Relaxed point defects in BeZn3Te4 (Pmn21)

Each is one defect in a periodic cell, named by the atoms that it adds and removes. Nearby atoms may have rearranged, and its site needn't be the most stable one. Unless it was free, the lattice is the bulk crystal's, which may come from another functional.

One interstitial H atom (Be6HTe24Zn18, charge +1), loosely relaxed in HSE06:
49
Lattice="0 7.2823 -6.9398 8.4097 0 -6.9398 -8.4097 -7.2823 -6.9398" pbc="T T T"
Te -0.03 1.077 -18.191
Zn 2.059 2.447 -17.498
Be -0.023 -1.201 -17.404
Te 0.008 -1.314 -14.959
Te 2.525 2.566 -14.818
Te -4.216 -1.034 -14.725
H 1.167 1.874 -14.083
Zn -0.02 -6.105 -13.914
Zn -2.136 -2.409 -13.882
Zn 2.144 -2.399 -13.866
Be -4.261 1.243 -13.919
Be 4.337 1.207 -13.873
Zn 6.32 4.899 -13.874
Zn -0.568 0.857 -13.734
Te -4.235 -5.982 -11.479
Te -4.204 1.29 -11.477
Te 4.212 1.294 -11.466
Te -6.434 -2.34 -11.255
Te -2.009 -2.335 -11.25
Te 6.399 4.949 -11.251
Te 1.988 -2.317 -11.245
Te -0.023 1.066 -11.214
Te 1.982 4.954 -11.241
Zn -2.127 -4.836 -10.469
Zn -6.347 -4.832 -10.426
Be -0.024 -1.222 -10.425
Zn -4.227 -1.127 -10.434
Zn 4.211 -1.116 -10.428
Zn -2.119 2.455 -10.41
Zn 2.107 2.461 -10.442
Zn 6.318 2.454 -10.422
Zn 4.199 6.176 -10.423
Te -0.009 -1.275 -7.995
Te 0.007 6.037 -7.993
Te -6.23 -4.885 -7.786
Te -2.32 -4.857 -7.822
Te -4.197 -1.037 -7.789
Te 4.251 -0.998 -7.795
Te -2.161 2.393 -7.777
Te 2.219 2.381 -7.808
Te 6.192 2.396 -7.787
Zn 0.038 1.149 -6.963
Be 4.22 1.271 -6.976
Zn -2.112 -2.38 -6.903
Zn 2.152 -2.232 -6.902
Zn 2.113 4.878 -6.95
Te -1.993 -2.34 -4.291
Te -0.013 1.078 -4.322
Be -0.015 -1.184 -3.487

One interstitial H atom (Be6HTe24Zn18, atomic moments summing to 0.6 μB), loosely relaxed in HSE06:
49
Lattice="0 7.2823 -6.9398 8.4097 0 -6.9398 -8.4097 -7.2823 -6.9398" pbc="T T T"
Te -0.017 1.08 -18.155
Zn 2.095 2.472 -17.463
Be -0.034 -1.208 -17.373
Te -0.046 -1.294 -14.941
Te 2.693 2.663 -14.911
Te -4.234 -1.048 -14.725
H 1.063 1.879 -14.265
Zn -0.024 -6.106 -13.877
Zn -2.141 -2.406 -13.869
Zn 2.101 -2.364 -13.898
Be -4.269 1.234 -13.928
Be 4.341 1.246 -13.899
Zn 6.301 4.889 -13.884
Zn -0.289 1.051 -13.805
Te -4.23 -5.985 -11.466
Te -4.209 1.277 -11.498
Te 4.196 1.304 -11.476
Te 1.968 -2.303 -11.275
Te 6.391 4.945 -11.255
Te -2.02 -2.359 -11.235
Te -6.443 -2.349 -11.247
Te -0.055 1.042 -11.188
Te 1.964 4.928 -11.244
Zn -2.127 -4.85 -10.414
Zn -6.349 -4.841 -10.412
Be -0.039 -1.227 -10.402
Zn -4.229 -1.127 -10.425
Zn 4.186 -1.114 -10.417
Zn -2.131 2.435 -10.392
Zn 2.058 2.424 -10.449
Zn 6.305 2.444 -10.427
Zn 4.178 6.159 -10.427
Te -0.01 -1.31 -7.969
Te -0.005 6.039 -7.981
Te -6.246 -4.886 -7.773
Te -2.332 -4.887 -7.789
Te -4.209 -1.02 -7.784
Te 4.242 -0.974 -7.778
Te -2.1 2.373 -7.757
Te 2.244 2.385 -7.803
Te 6.199 2.397 -7.782
Zn 0.078 1.128 -6.972
Be 4.238 1.282 -6.966
Zn -2.141 -2.409 -6.91
Zn 2.155 -2.294 -6.913
Zn 2.101 4.872 -6.942
Te -2.015 -2.354 -4.283
Te -0.013 1.066 -4.314
Be -0.025 -1.2 -3.483

One interstitial H atom (Be6HTe24Zn18, charge -1), loosely relaxed in HSE06:
49
Lattice="0 7.2823 -6.9398 8.4097 0 -6.9398 -8.4097 -7.2823 -6.9398" pbc="T T T"
Te -0.055 1.118 -18.099
Be 0.002 -1.174 -17.344
Zn 2.063 2.432 -17.278
Te -0.005 -1.207 -14.905
Te -4.198 -1.123 -14.728
Te 2.264 2.404 -14.661
Zn -0.023 1.264 -13.951
Zn -2.083 -2.461 -13.88
Be 4.261 1.252 -13.885
Zn 6.319 4.875 -13.851
Zn 2.109 -2.323 -13.85
Zn 0.538 -6.349 -13.703
Be -5.19 0.736 -13.546
H -6.34 0.064 -13.033
Te -4.162 -5.943 -11.46
Te -4.245 1.326 -11.409
Te 4.244 1.319 -11.439
Te -6.417 -2.302 -11.29
Te 0.015 1.096 -11.266
Te -2.006 -2.292 -11.242
Te 1.995 -2.345 -11.221
Te 6.42 4.949 -11.22
Te 2.004 4.957 -11.249
Zn -6.328 -4.806 -10.506
Zn -2.073 2.464 -10.453
Be -0.003 -1.175 -10.436
Zn -4.226 -1.085 -10.385
Zn 4.214 -1.111 -10.407
Zn 2.097 2.449 -10.42
Zn 4.209 6.207 -10.42
Zn -2.095 -4.742 -10.291
Zn 6.323 2.469 -10.294
Te 0.013 -1.25 -7.997
Te 0.018 5.963 -8.003
Te -6.146 -4.74 -7.9
Te 4.246 -1.033 -7.756
Te 2.242 2.294 -7.787
Te -2.184 2.39 -7.793
Te -2.256 -4.927 -7.719
Te -4.173 -1.03 -7.739
Te 6.343 2.312 -7.692
Zn -2.076 -2.466 -6.98
Zn 0.009 1.153 -6.953
Be 4.302 1.266 -6.964
Zn 2.151 4.784 -7
Zn 2.136 -2.371 -6.942
Te -1.986 -2.322 -4.327
Te -0.021 1.085 -4.301
Be -0.002 -1.195 -3.493
